Relaxed structures: Fm-3m Cu(100) on Pca21 ZrO2(100)

4 cells of Cu(100) on 1 of ZrO2(100), with [01-1] along [010]; the film is strained by +0.7% and +0.3% in the plane and −0.7% along its normal. The learned potential PET-MAD placed the film on the substrate, for up to three pairs of terminations. DFT then relaxed up to 6 Å on each side of the interface, with the rest of the substrate held and the rest of the film rigid, and the same atoms of each slab alone.

The strained slab of Fm-3m Cu(100) alone (Cu28), relaxed in r2SCAN+rVV10:
28
Lattice="5.0641 0 0 0 5.0854 0 0 0 24" pbc="T T F"
Cu 4.989 0.449 6.752
Cu 2.456 0.45 6.752
Cu 2.458 2.993 6.752
Cu 4.989 2.992 6.752
Cu 1.191 1.722 8.467
Cu 3.723 1.721 8.467
Cu 1.191 4.264 8.467
Cu 3.723 4.264 8.467
Cu 2.457 0.45 10.241
Cu 4.989 0.45 10.241
Cu 2.457 2.993 10.241
Cu 4.989 2.993 10.241
Cu 1.19 1.721 12.001
Cu 3.723 1.721 12.001
Cu 1.19 4.264 12.001
Cu 3.723 4.264 12.001
Cu 2.457 0.451 13.741
Cu 4.989 0.451 13.741
Cu 2.457 2.993 13.741
Cu 4.989 2.993 13.741
Cu 1.19 1.72 15.507
Cu 3.722 1.72 15.507
Cu 1.19 4.263 15.507
Cu 3.722 4.263 15.507
Cu 2.457 0.449 17.212
Cu 4.989 0.449 17.212
Cu 2.457 2.991 17.212
Cu 4.989 2.991 17.212
